Relaxed surfaces of CoGa2Al (Cmcm)

Miller indices refer to the conventional cell with roughly a = 3.2 Å, b = 9.0 Å, c = 8.0 Å. A slab's termination, or an adsorbate's site, needn't be the most stable one. Unless it was free, the lattice is the bulk crystal's, which may come from another functional.

A (110) slab (8 Al, 8 Co and 16 Ga atoms), relaxed in r2SCAN:
32
Lattice="4.7613 0 0 0 8.0428 0 0 0 25.9002" pbc="T T F"
Al 3.392 2.011 7.403
Co 1.057 2.011 8.065
Ga 2.056 4.292 8.153
Ga 2.056 7.772 8.153
Ga 4.501 0.15 8.879
Ga 4.501 3.872 8.879
Co 0.93 6.032 9.401
Al 2.394 2.011 10.044
Al 3.273 6.032 9.997
Co 0.028 2.011 10.709
Ga 1.133 4.328 11.076
Ga 1.133 7.736 11.076
Ga 3.505 0.325 11.896
Ga 3.505 3.696 11.896
Co 4.566 6.032 12.209
Al 1.358 2.011 12.859
Al 2.25 6.032 13.041
Co 3.804 2.011 13.691
Ga 0.103 4.346 14.004
Ga 0.103 7.718 14.004
Ga 2.475 0.307 14.824
Ga 2.475 3.714 14.824
Co 3.581 6.032 15.191
Al 0.335 2.011 15.904
Al 1.215 6.032 15.857
Co 2.679 2.011 16.499
Ga 3.869 4.171 17.021
Ga 3.869 7.893 17.021
Ga 1.553 0.271 17.748
Ga 1.553 3.75 17.748
Co 2.552 6.032 17.835
Al 0.217 6.032 18.497

A (111) slab (8 Al, 8 Co and 16 Ga atoms), relaxed in r2SCAN:
32
Lattice="4.7613 0 0 0.9856 8.5499 0 0 0 24.3963" pbc="T T F"
Ga 0.949 2.923 7.102
Al 3.387 0.891 7.543
Ga 2.957 7.013 7.535
Co 1.04 0.733 8.117
Co 1.758 4.924 8.209
Ga 5.418 7.182 8.389
Al 4.145 4.764 8.539
Ga 2.252 2.826 9.257
Ga 4.568 1.958 9.779
Al 3.367 8.533 10.059
Ga 2.104 5.953 10.298
Co 1.022 8.233 10.742
Co 0.805 3.973 10.865
Ga 4.486 6.236 11.283
Al 3.226 3.71 11.668
Ga 1.118 1.791 11.963
Ga 3.477 0.853 12.434
Al 2.354 7.485 12.728
Ga 1.094 4.959 13.114
Co 4.775 7.221 13.532
Co 4.558 2.962 13.654
Ga 3.476 5.243 14.098
Al 2.213 2.662 14.337
Ga 4.788 0.687 14.618
Ga 3.328 8.369 15.14
Al 1.435 6.431 15.859
Ga 4.924 4.013 16.006
Co 3.822 6.271 16.188
Co 3.555 1.913 16.279
Al 1.208 1.755 16.854
Ga 2.624 4.183 16.86
Ga 4.632 8.273 17.294

A (112) slab (10 Al, 10 Co and 20 Ga atoms), relaxed in r2SCAN:
40
Lattice="4.7613 0 0 1.9711 9.9168 0 0 0 24.5358" pbc="T T F"
Ga 2.972 5.799 7.034
Ga 2.169 1.367 7.239
Co 1.82 3.684 7.158
Ga 4.452 0.107 7.638
Al 4.173 3.234 7.562
Al 4.351 8.204 7.624
Ga 5.414 5.738 7.939
Co 2.019 7.734 8.224
Co 0.726 1.887 9.273
Ga 2.076 3.982 9.458
Ga 3.092 9.453 9.749
Al 3.369 6.521 9.849
Al 3.171 1.444 9.959
Ga 5.457 8.467 10.109
Ga 4.441 3.996 10.416
Co 5.775 6.053 10.461
Co 4.554 0.218 11.704
Ga 1.113 2.254 11.723
Ga 2.108 7.742 12.142
Al 2.378 4.816 12.166
Ga 4.458 6.736 12.394
Al 4.188 9.662 12.371
Ga 3.482 2.308 12.813
Co 4.802 4.344 12.832
Ga 0.154 0.566 14.12
Co 5.552 8.425 14.075
Ga 5.87 6.011 14.427
Al 1.424 3.117 14.576
Al 3.197 7.958 14.687
Ga 3.474 5.025 14.787
Ga 2.519 0.579 15.078
Co 3.869 2.674 15.263
Co 4.547 6.744 16.312
Ga 5.914 8.74 16.597
Ga 4.905 4.455 16.898
Al 2.215 6.275 16.912
Al 0.421 1.327 16.974
Ga 2.426 3.194 17.296
Co 2.775 0.877 17.379
Ga 3.595 8.679 17.503

A (130) slab (10 Al, 10 Co and 20 Ga atoms), relaxed in r2SCAN:
40
Lattice="6.4374 0 0 0 8.0428 0 0 0 23.8674" pbc="T T F"
Co 1.535 2.011 7.267
Ga 6.302 0.241 7.415
Ga 6.302 3.781 7.415
Al 3.881 2.011 7.484
Ga 2.381 4.399 7.529
Ga 2.381 7.665 7.529
Al 4.601 6.032 7.896
Co 0.574 6.032 8.288
Co 5.744 2.011 9.101
Ga 4.051 0.273 9.593
Al 1.76 2.011 9.556
Ga 4.051 3.748 9.593
Ga 0.123 4.339 9.947
Ga 0.123 7.725 9.947
Al 2.381 6.032 10.001
Co 4.841 6.032 10.429
Co 3.564 2.011 11.327
Al 6.021 2.011 11.597
Ga 1.845 0.308 11.745
Ga 1.845 3.713 11.745
Ga 4.346 4.329 12.122
Ga 4.346 7.735 12.122
Al 0.17 6.032 12.271
Co 2.627 6.032 12.541
Co 1.351 2.011 13.438
Ga 6.069 0.318 13.921
Al 3.811 2.011 13.867
Ga 6.069 3.704 13.921
Ga 2.14 4.294 14.275
Al 4.431 6.032 14.312
Ga 2.14 7.77 14.275
Co 0.448 6.032 14.767
Co 5.617 2.011 15.579
Al 1.59 2.011 15.972
Ga 3.81 0.377 16.338
Ga 3.81 3.644 16.338
Al 2.31 6.032 16.383
Ga 6.327 4.262 16.452
Ga 6.327 7.802 16.452
Co 4.657 6.032 16.601

A (113) slab (12 Al, 12 Co and 24 Ga atoms), relaxed in r2SCAN:
48
Lattice="4.7613 0 0 -1.8047 11.8495 0 0 0 25.0369" pbc="T T F"
Ga 0.658 0.493 6.901
Al 1.676 10.22 7.276
Ga 2.753 2.08 7.38
Ga -0.128 5.585 7.448
Ga -0.97 7.965 7.362
Al 0.341 3.079 7.729
Co 2.4 4.464 7.681
Co -0.716 10.235 7.778
Ga 1.91 6.542 8.887
Ga 2.086 0.105 9.326
Al 0.56 8.959 9.343
Co 1.725 2.444 9.656
Co 2.959 8.502 9.669
Ga 2.695 10.92 9.692
Ga 3.093 4.446 9.959
Al 4.151 1.843 10.09
Al -0.433 6.826 10.812
Ga 0.694 4.334 10.959
Co 1.993 6.359 11.401
Co 0.782 0.376 11.578
Ga -0.707 9.814 11.625
Ga 1.648 8.793 11.694
Ga 2.083 2.364 12.015
Al 1.386 11.623 12.165
Al 3.359 4.773 12.881
Ga -0.294 2.182 13.031
Ga 0.691 6.581 13.422
Ga 3.098 7.602 13.353
Co 1.007 4.17 13.468
Co 2.752 10.036 13.645
Ga 1.095 0.212 14.086
Al 0.417 9.569 14.234
Al 2.4 2.703 14.956
Ga 3.458 0.099 15.087
Co 0.064 2.101 15.389
Ga 2.051 5.475 15.354
Co 1.787 7.893 15.378
Ga -0.297 4.441 15.719
Al -0.576 7.436 15.703
Ga 2.835 9.854 16.16
Al 1.448 1.466 17.317
Co 0.701 6.16 17.268
Co 4.149 0.082 17.365
Ga 0.112 10.81 17.597
Ga 3.797 2.466 17.666
Ga 0.955 8.43 17.685
Al 3.07 6.175 17.771
Ga 1.13 4.053 18.146

A (131) slab (12 Al, 12 Co and 24 Ga atoms), relaxed in r2SCAN:
48
Lattice="6.4374 0 0 2.1869 8.324 0 0 0 25.9389" pbc="T T F"
Ga 2.561 4.209 7
Al 4.83 5.354 7.602
Ga 2.49 6.902 7.613
Ga 6.387 7.576 7.611
Ga 6.659 3.062 7.824
Co 5.913 0.867 7.915
Co 7.16 5.28 7.98
Al 1.814 0.811 8.089
Ga 4.156 2.538 8.296
Co 3.66 0.513 9.714
Al 2.337 4.671 9.687
Ga 4.121 7.056 9.813
Co 4.838 4.649 9.943
Ga 6.605 6.379 9.974
Al 6.099 0.389 10.154
Ga 1.882 1.992 10.594
Ga 4.419 2.55 10.966
Al 6.609 4.036 11.619
Ga 1.875 6.481 11.862
Co 3.583 8.238 11.896
Co 2.629 3.978 12.014
Ga 4.356 5.736 12.046
Al 6.048 8.195 12.129
Ga 6.082 1.441 12.711
Ga 2.172 1.907 13.23
Al 4.393 3.476 13.811
Ga 6.085 5.935 13.895
Co 7.813 7.693 13.926
Co 6.859 3.433 14.045
Ga 2.129 5.191 14.078
Al 3.832 7.636 14.321
Ga 3.835 0.798 14.974
Ga 6.373 1.356 15.346
Al 2.156 2.958 15.786
Ga 3.837 5.292 15.966
Co 5.603 7.023 15.997
Ga 6.32 4.616 16.128
Co 4.594 2.835 16.226
Al 8.104 7.001 16.253
Ga 4.099 0.81 17.644
Al 6.44 2.537 17.851
Co 2.341 2.481 18.025
Co 3.281 6.391 17.96
Ga 1.596 0.286 18.116
Ga 4.054 4.096 18.329
Ga 1.514 4.77 18.327
Al 5.611 6.318 18.338
Ga 7.881 7.461 18.941
